Relaxed structures: F-43m LiAlSi(100) on I4/mmm Sr2TiO4(001)

4 cells of LiAlSi(100) on 5 of Sr2TiO4(001), with [01-1] along [2-10]; the film is strained by +3.9% and +3.9% in the plane and −1.7% along its normal. The learned potential PET-MAD placed the film on the substrate, for up to three pairs of terminations. DFT then relaxed up to 6 Å on each side of the interface, with the rest of the substrate held and the rest of the film rigid, and the same atoms of each slab alone.

The interface (32 Al, 32 Li, 60 O, 32 Si, 30 Sr and 15 Ti atoms), relaxed in r2SCAN+rVV10:
201
Lattice="3.8813 7.7626 0 -7.7626 3.8813 0 0 0 56" pbc="T T F"
O -3.888 3.88 7.426
O -0.007 3.88 7.426
O -3.888 7.762 7.426
O -0.007 7.762 7.426
O 3.874 7.762 7.426
Sr -1.936 1.946 7.593
Sr -5.817 5.828 7.593
Sr -1.936 5.828 7.593
Sr 1.946 5.828 7.593
Sr -1.936 9.709 7.593
Ti 0.002 0.004 9.366
O -3.884 1.941 9.378
O -0.003 1.942 9.378
O -5.825 3.882 9.38
Ti -3.879 3.885 9.366
O -1.944 3.882 9.38
Ti 0.002 3.885 9.366
O 1.937 3.883 9.38
O -3.884 5.823 9.378
O -0.003 5.823 9.378
Ti -3.879 7.767 9.366
O -1.944 7.764 9.38
Ti 0.002 7.767 9.366
O 1.937 7.764 9.38
O -3.884 9.704 9.378
Sr -1.939 1.944 11.225
Sr -5.82 5.825 11.225
Sr -1.939 5.825 11.225
Sr 1.942 5.825 11.225
Sr -1.939 9.706 11.225
O -3.886 3.882 11.379
O -0.005 3.882 11.379
O -3.886 7.764 11.379
O -0.005 7.763 11.379
O 3.876 7.763 11.379
O -1.941 1.941 13.692
O -5.822 5.822 13.692
O -1.941 5.822 13.692
O 1.941 5.822 13.692
O -1.941 9.703 13.692
Sr 0 0 13.851
Sr -3.881 3.881 13.851
Sr 0 3.881 13.851
Sr -3.881 7.763 13.851
Sr 0 7.763 13.851
O -3.881 1.941 15.682
Ti -1.941 1.941 15.682
O 0 1.941 15.682
O -5.822 3.881 15.682
O -1.941 3.881 15.682
O 1.941 3.881 15.682
Ti -5.822 5.822 15.682
O -3.881 5.822 15.682
Ti -1.941 5.822 15.682
O 0 5.822 15.682
Ti 1.941 5.822 15.682
O -1.941 7.763 15.682
O 1.941 7.763 15.682
O -3.881 9.703 15.682
Ti -1.941 9.703 15.682
Sr 0 0 17.513
Sr -3.881 3.881 17.513
Sr 0 3.881 17.513
Sr -3.881 7.763 17.513
Sr 0 7.763 17.513
O -1.941 1.941 17.672
O -5.822 5.822 17.672
O -1.941 5.822 17.672
O 1.941 5.822 17.672
O -1.941 9.703 17.672
O -3.861 3.93 19.932
O -0.007 0.025 19.969
O 0.038 3.855 20.012
O -0.036 7.699 19.973
O -3.888 7.751 20.013
Sr -1.959 1.913 20.136
Sr -5.829 5.759 20.145
Sr 1.949 5.897 20.135
Sr -1.909 9.743 20.141
Sr -1.944 5.819 20.151
O -5.831 3.891 21.881
Ti -0.006 3.887 21.879
Ti -3.885 7.768 21.873
O 1.962 7.763 21.915
O 0.002 9.684 21.881
Ti -7.743 3.885 22.009
Ti -3.882 3.898 21.969
O -1.917 3.875 21.975
O 0.002 5.801 21.987
O -3.869 5.853 22.027
Ti 0.012 7.759 21.978
O -3.878 9.674 21.99
O -0.002 1.971 22.095
O -5.825 7.747 22.081
O -1.964 7.765 22.092
Sr 1.938 5.791 23.748
Sr -2.002 1.993 23.776
O -3.986 3.778 23.793
Sr -1.803 9.711 23.845
Sr -5.774 5.768 23.938
Sr -2.025 5.861 23.941
O 0.188 7.807 23.897
O -3.81 11.572 23.919
O -0.161 4.07 24.243
O -3.976 7.742 24.261
Li 0.423 7.514 25.68
Li -3.885 11.563 25.716
Al -0.513 3.783 25.96
Al -3.801 8.181 25.963
Si -2.918 4.14 26.728
Si 2.373 5.945 26.915
Si -1.575 7.982 26.939
Si 0.738 2.011 26.977
Li -4.938 5.015 28.103
Al -4.197 2.165 28.189
Al -2.267 5.97 28.349
Li 0.43 6.946 28.347
Li -1.286 3.005 28.438
Al 1.575 3.984 28.408
Al 3.501 7.933 28.428
Li -3.352 9.012 28.494
Si -6.114 3.138 29.78
Si -4.227 6.923 29.844
Si 1.542 8.875 29.797
Si -0.339 5.019 29.866
Al -1.316 3.077 31.276
Li 1.595 4.048 31.276
Al -5.197 5.018 31.276
Li -2.286 5.988 31.276
Al 0.625 6.959 31.276
Li 3.536 7.929 31.276
Al -3.256 8.899 31.276
Li -0.345 9.87 31.276
Si 0.625 2.107 32.728
Si -3.256 4.048 32.728
Si 2.566 5.988 32.728
Si -1.316 7.929 32.728
Li -1.316 3.077 34.179
Al 1.595 4.048 34.179
Li -5.197 5.018 34.179
Al -2.286 5.988 34.179
Li 0.625 6.959 34.179
Al 3.536 7.929 34.179
Li -3.256 8.899 34.179
Al -0.345 9.87 34.179
Si -0.345 5.018 35.631
Si -4.227 6.959 35.631
Si 1.595 8.899 35.631
Si -2.286 10.84 35.631
Al -1.316 3.077 37.083
Li 1.595 4.048 37.083
Al -5.197 5.018 37.083
Li -2.286 5.988 37.083
Al 0.625 6.959 37.083
Li 3.536 7.929 37.083
Al -3.256 8.899 37.083
Li -0.345 9.87 37.083
Si 0.625 2.107 38.535
Si -3.256 4.048 38.535
Si 2.566 5.988 38.535
Si -1.316 7.929 38.535
Li -1.316 3.077 39.987
Al 1.595 4.048 39.987
Li -5.197 5.018 39.987
Al -2.286 5.988 39.987
Li 0.625 6.959 39.987
Al 3.536 7.929 39.987
Li -3.256 8.899 39.987
Al -0.345 9.87 39.987
Si -0.345 5.018 41.438
Si -4.227 6.959 41.438
Si 1.595 8.899 41.438
Si -2.286 10.84 41.438
Al -1.316 3.077 42.89
Li 1.595 4.048 42.89
Al -5.197 5.018 42.89
Li -2.286 5.988 42.89
Al 0.625 6.959 42.89
Li 3.536 7.929 42.89
Al -3.256 8.899 42.89
Li -0.345 9.87 42.89
Si 0.57 2.126 44.332
Si -3.2 4.037 44.333
Si 2.622 5.977 44.333
Si -1.371 7.948 44.332
Li -5.194 5.028 45.545
Li 0.628 6.969 45.545
Al 1.591 4.053 45.765
Al -0.35 9.875 45.765
Al -2.288 5.995 45.879
Al 3.534 7.935 45.879
Li -1.313 3.082 45.968
Li -3.253 8.904 45.968
Si -2.307 1.174 47.236
Si -0.324 5 47.233
Si -4.247 6.996 47.236
Si -2.265 10.822 47.233
Al -5.195 5.029 48.029
Al 0.627 6.969 48.029
Li -4.225 2.117 48.63
Li 1.597 4.058 48.63

The strained slab of F-43m LiAlSi(100) alone (32 Al, 32 Li and 32 Si atoms), relaxed in r2SCAN+rVV10:
96
Lattice="3.8813 7.7626 0 -7.7626 3.8813 0 0 0 35.84" pbc="T T F"
Li -5.707 3.982 6.405
Li 0.121 5.934 6.398
Al -1.467 2.757 6.633
Al -3.409 8.577 6.633
Si 0.645 2.083 7.418
Si -3.276 4.043 7.418
Si 2.547 5.983 7.42
Si -1.296 7.904 7.42
Al -0.34 0.177 8.868
Al -4.209 2.11 8.868
Al 1.612 4.049 8.868
Li -5.17 5.056 8.863
Al -2.282 5.996 8.868
Li 0.651 6.995 8.864
Li -1.295 3.104 9.134
Li -3.235 8.926 9.134
Si -6.137 3.122 10.373
Si -0.315 5.063 10.374
Si -4.242 6.911 10.382
Si 1.579 8.851 10.382
Li -0.336 0.168 11.845
Li -4.218 2.109 11.845
Al -1.307 3.079 11.845
Li 1.604 4.049 11.845
Al -5.188 5.02 11.845
Li -2.277 5.99 11.845
Al 0.634 6.96 11.845
Al -3.247 8.901 11.845
Si 0.634 2.109 13.296
Si -3.247 4.049 13.296
Si 2.575 5.99 13.296
Si -1.307 7.931 13.296
Al -0.336 0.168 14.748
Al -4.218 2.109 14.748
Li -1.307 3.079 14.748
Al 1.604 4.049 14.748
Li -5.188 5.02 14.748
Al -2.277 5.99 14.748
Li 0.634 6.96 14.748
Li -3.247 8.901 14.748
Si -2.277 1.138 16.2
Si -6.158 3.079 16.2
Si -0.336 5.02 16.2
Si -4.218 6.96 16.2
Li -0.336 0.168 17.652
Li -4.218 2.109 17.652
Al -1.307 3.079 17.652
Li 1.604 4.049 17.652
Al -5.188 5.02 17.652
Li -2.277 5.99 17.652
Al 0.634 6.96 17.652
Al -3.247 8.901 17.652
Si 0.634 2.109 19.104
Si -3.247 4.049 19.104
Si 2.575 5.99 19.104
Si -1.307 7.931 19.104
Al -0.336 0.168 20.555
Al -4.218 2.109 20.555
Li -1.307 3.079 20.555
Al 1.604 4.049 20.555
Li -5.188 5.02 20.555
Al -2.277 5.99 20.555
Li 0.634 6.96 20.555
Li -3.247 8.901 20.555
Si -2.277 1.138 22.007
Si -6.158 3.079 22.007
Si -0.336 5.02 22.007
Si -4.218 6.96 22.007
Li -0.336 0.168 23.459
Li -4.218 2.109 23.459
Al -1.307 3.079 23.459
Li 1.604 4.049 23.459
Al -5.188 5.02 23.459
Li -2.277 5.99 23.459
Al 0.634 6.96 23.459
Al -3.247 8.901 23.459
Si 0.579 2.128 24.901
Si -3.191 4.038 24.902
Si 2.631 5.979 24.902
Si -1.362 7.95 24.901
Li -5.185 5.03 26.114
Li 0.637 6.971 26.114
Al -4.222 2.114 26.333
Al 1.6 4.054 26.333
Al -0.339 0.174 26.447
Al -2.279 5.996 26.447
Li -1.304 3.083 26.537
Li -3.244 8.905 26.537
Si -2.298 1.175 27.805
Si -0.315 5.002 27.801
Si -4.238 6.997 27.805
Si -2.255 10.824 27.801
Al -5.186 5.03 28.598
Al 0.636 6.971 28.598
Li -4.216 2.119 29.199
Li 1.606 4.059 29.199

The interface (32 Al, 32 Li, 60 O, 32 Si, 30 Sr and 15 Ti atoms), relaxed in r2SCAN+rVV10:
201
Lattice="3.8813 7.7626 0 -7.7626 3.8813 0 0 0 56" pbc="T T F"
O -3.888 3.88 6.925
O -0.007 3.88 6.925
O -3.888 7.762 6.925
O -0.007 7.762 6.925
O 3.874 7.762 6.925
Sr -1.936 1.946 7.092
Sr -5.817 5.828 7.092
Sr -1.936 5.828 7.092
Sr 1.946 5.828 7.092
Sr -1.936 9.709 7.092
Ti 0.002 0.004 8.865
O -3.884 1.941 8.877
O -0.003 1.942 8.877
O -5.825 3.882 8.879
Ti -3.879 3.885 8.865
O -1.944 3.882 8.879
Ti 0.002 3.885 8.865
O 1.937 3.883 8.879
O -3.884 5.823 8.877
O -0.003 5.823 8.877
Ti -3.879 7.767 8.865
O -1.944 7.764 8.879
Ti 0.002 7.767 8.865
O 1.937 7.764 8.879
O -3.884 9.704 8.877
Sr -1.939 1.944 10.724
Sr -5.82 5.825 10.724
Sr -1.939 5.825 10.724
Sr 1.942 5.825 10.724
Sr -1.939 9.706 10.724
O -3.886 3.882 10.878
O -0.005 3.882 10.878
O -3.886 7.764 10.878
O -0.005 7.763 10.878
O 3.876 7.763 10.878
O -1.941 1.941 13.191
O -5.822 5.822 13.191
O -1.941 5.822 13.191
O 1.941 5.822 13.191
O -1.941 9.703 13.191
Sr 0 0 13.35
Sr -3.881 3.881 13.35
Sr 0 3.881 13.35
Sr -3.881 7.763 13.35
Sr 0 7.763 13.35
O -3.881 1.941 15.181
Ti -1.941 1.941 15.181
O 0 1.941 15.181
O -5.822 3.881 15.181
O -1.941 3.881 15.181
O 1.941 3.881 15.181
Ti -5.822 5.822 15.181
O -3.881 5.822 15.181
Ti -1.941 5.822 15.181
O 0 5.822 15.181
Ti 1.941 5.822 15.181
O -1.941 7.763 15.181
O 1.941 7.763 15.181
O -3.881 9.703 15.181
Ti -1.941 9.703 15.181
Sr 0 0 17.012
Sr -3.881 3.881 17.012
Sr 0 3.881 17.012
Sr -3.881 7.763 17.012
Sr 0 7.763 17.012
O -1.941 1.941 17.171
O -5.822 5.822 17.171
O -1.941 5.822 17.171
O 1.941 5.822 17.171
O -1.941 9.703 17.171
O -3.939 3.928 19.45
O 0.037 3.862 19.451
O -3.873 7.839 19.53
O 0.028 7.753 19.458
O -3.884 11.554 19.462
Sr -1.999 1.977 19.63
Sr -1.945 5.837 19.646
Sr 1.869 5.782 19.649
Sr -5.763 5.881 19.642
Sr -1.908 9.633 19.634
Ti -3.888 11.627 21.279
O -3.901 1.953 21.376
O -1.956 3.866 21.395
O 0.008 1.886 21.464
O -5.863 3.873 21.513
Ti -3.919 3.86 21.47
Ti -0.01 3.862 21.489
O 1.944 3.903 21.486
O -3.907 5.842 21.478
O -0.012 5.824 21.491
O -1.95 7.772 21.53
Ti -0.004 7.763 21.529
O 1.998 7.756 21.523
Ti -3.901 7.791 21.557
O -3.875 9.746 21.672
Sr -2.025 5.691 23.207
Sr -1.945 1.979 23.335
O -0.02 3.828 23.34
Sr -5.828 5.848 23.339
O -3.866 3.821 23.377
O 0.109 7.924 23.35
Sr -1.884 9.7 23.381
Sr 1.763 5.804 23.481
O -3.932 7.709 23.536
O -7.516 4.038 23.966
Li -3.658 7.572 25.413
Si -0.089 0.52 25.578
Si -1.1 6.492 25.842
Li 0.782 5.246 27.04
Li -1.774 1.637 27.139
Al -6.45 6.164 27.061
Li -5.49 3.512 27.156
Al -4.327 10.281 27.222
Al -2.182 5.114 27.451
Al -0.722 7.931 27.599
Si -0.504 3.449 28.588
Si -4.416 5.423 28.594
Si 1.508 7.382 28.711
Si -2.433 9.351 28.715
Al -1.422 1.54 30.141
Al -5.316 3.5 30.132
Li -2.475 4.41 30.146
Al 0.492 5.415 30.112
Li -6.304 6.407 30.088
Al -3.396 7.352 30.066
Li -0.464 8.385 30.238
Li -4.345 10.29 30.168
Si -3.377 2.513 31.594
Si -7.258 4.454 31.594
Si -1.436 6.395 31.594
Si -5.317 8.335 31.594
Li -1.436 1.543 33.046
Li -5.317 3.484 33.046
Al -2.406 4.454 33.046
Li 0.505 5.424 33.046
Al -6.288 6.395 33.046
Li -3.377 7.365 33.046
Al -0.466 8.335 33.046
Al -4.347 10.276 33.046
Si -0.466 3.484 34.498
Si -4.347 5.424 34.498
Si 1.475 7.365 34.498
Si -2.406 9.306 34.498
Al -1.436 1.543 35.949
Al -5.317 3.484 35.949
Li -2.406 4.454 35.949
Al 0.505 5.424 35.949
Li -6.288 6.395 35.949
Al -3.377 7.365 35.949
Li -0.466 8.335 35.949
Li -4.347 10.276 35.949
Si -3.377 2.513 37.401
Si -7.258 4.454 37.401
Si -1.436 6.395 37.401
Si -5.317 8.335 37.401
Li -1.436 1.543 38.853
Li -5.317 3.484 38.853
Al -2.406 4.454 38.853
Li 0.505 5.424 38.853
Al -6.288 6.395 38.853
Li -3.377 7.365 38.853
Al -0.466 8.335 38.853
Al -4.347 10.276 38.853
Si -0.466 3.484 40.305
Si -4.347 5.424 40.305
Si 1.475 7.365 40.305
Si -2.406 9.306 40.305
Al -1.436 1.543 41.756
Al -5.317 3.484 41.756
Li -2.406 4.454 41.756
Al 0.505 5.424 41.756
Li -6.288 6.395 41.756
Al -3.377 7.365 41.756
Li -0.466 8.335 41.756
Li -4.347 10.276 41.756
Si -3.377 2.513 43.208
Si -7.258 4.454 43.208
Si -1.436 6.395 43.208
Si -5.317 8.335 43.208
Li -1.396 1.525 44.606
Li -5.356 3.508 44.608
Li 0.466 5.448 44.608
Li -3.337 7.347 44.606
Al -2.406 4.444 44.691
Al -6.284 6.398 44.687
Al -0.462 8.338 44.687
Al -4.347 10.266 44.691
Si -0.461 3.486 46.104
Si -4.343 5.428 46.105
Si 1.479 7.369 46.105
Si -2.402 9.308 46.104
Al -2.001 1.833 47.339
Al -4.749 3.208 47.344
Al 1.073 5.148 47.344
Al -3.942 7.655 47.339
Li -2.308 4.643 47.871
Li -6.369 6.225 47.865
Li -0.547 8.166 47.865
Li -4.248 10.465 47.871
Si -3.37 2.529 49.139
Si -5.311 8.351 49.139

The strained slab of F-43m LiAlSi(100) alone (32 Al, 32 Li and 32 Si atoms), relaxed in r2SCAN+rVV10:
96
Lattice="3.8813 7.7626 0 -7.7626 3.8813 0 0 0 38.4" pbc="T T F"
Si -7.308 4.474 7.444
Si -1.486 6.414 7.444
Li -1.634 1.636 8.6
Li -5.213 3.425 8.584
Li 0.609 5.365 8.584
Li -3.574 7.458 8.599
Al -2.152 5.066 9.258
Al -6.629 5.815 9.258
Al -0.807 7.756 9.258
Al -4.093 10.888 9.258
Si -0.508 3.501 10.455
Si -4.39 5.439 10.455
Si 1.432 7.38 10.455
Si -2.448 9.323 10.455
Al -1.466 1.553 11.905
Al -5.371 3.505 11.906
Al 0.451 5.446 11.906
Al -3.407 7.375 11.905
Li -2.468 4.433 11.979
Li -6.311 6.449 11.978
Li -0.489 8.389 11.978
Li -4.408 10.254 11.978
Si -3.418 2.529 13.393
Si -7.3 4.47 13.393
Si -1.478 6.41 13.393
Si -5.359 8.351 13.393
Li -1.478 1.559 14.845
Li -5.359 3.499 14.845
Al -2.448 4.47 14.845
Li 0.463 5.44 14.845
Al -6.329 6.41 14.845
Li -3.418 7.381 14.845
Al -0.507 8.351 14.845
Al -4.389 10.292 14.845
Si -0.507 3.499 16.297
Si -4.388 5.44 16.297
Si 1.433 7.381 16.297
Si -2.448 9.321 16.297
Al -1.478 1.559 17.749
Al -5.359 3.499 17.749
Li -2.448 4.47 17.749
Al 0.463 5.44 17.749
Li -6.329 6.41 17.749
Al -3.418 7.381 17.749
Li -0.507 8.351 17.749
Li -4.389 10.292 17.749
Si -3.418 2.529 19.2
Si -7.3 4.47 19.2
Si -1.478 6.41 19.2
Si -5.359 8.351 19.2
Li -1.478 1.559 20.652
Li -5.359 3.499 20.652
Al -2.448 4.47 20.652
Li 0.463 5.44 20.652
Al -6.329 6.41 20.652
Li -3.418 7.381 20.652
Al -0.507 8.351 20.652
Al -4.389 10.292 20.652
Si -0.507 3.499 22.104
Si -4.388 5.44 22.104
Si 1.433 7.381 22.104
Si -2.448 9.321 22.104
Al -1.478 1.559 23.556
Al -5.359 3.499 23.556
Li -2.448 4.47 23.556
Al 0.463 5.44 23.556
Li -6.329 6.41 23.556
Al -3.418 7.381 23.556
Li -0.507 8.351 23.556
Li -4.389 10.292 23.556
Si -3.418 2.529 25.008
Si -7.3 4.47 25.008
Si -1.478 6.41 25.008
Si -5.359 8.351 25.008
Li -1.438 1.54 26.406
Li -5.397 3.523 26.408
Li 0.424 5.464 26.408
Li -3.379 7.362 26.406
Al -2.448 4.46 26.49
Al -6.326 6.413 26.486
Al -0.504 8.354 26.486
Al -4.388 10.282 26.49
Si -0.503 3.502 27.903
Si -4.385 5.444 27.904
Si 1.437 7.384 27.904
Si -2.443 9.323 27.903
Al -2.043 1.849 29.139
Al -4.791 3.223 29.143
Al 1.031 5.164 29.143
Al -3.983 7.671 29.139
Li -2.349 4.659 29.671
Li -6.41 6.241 29.665
Li -0.588 8.182 29.665
Li -4.29 10.481 29.671
Si -3.412 2.544 30.938
Si -5.353 8.366 30.938
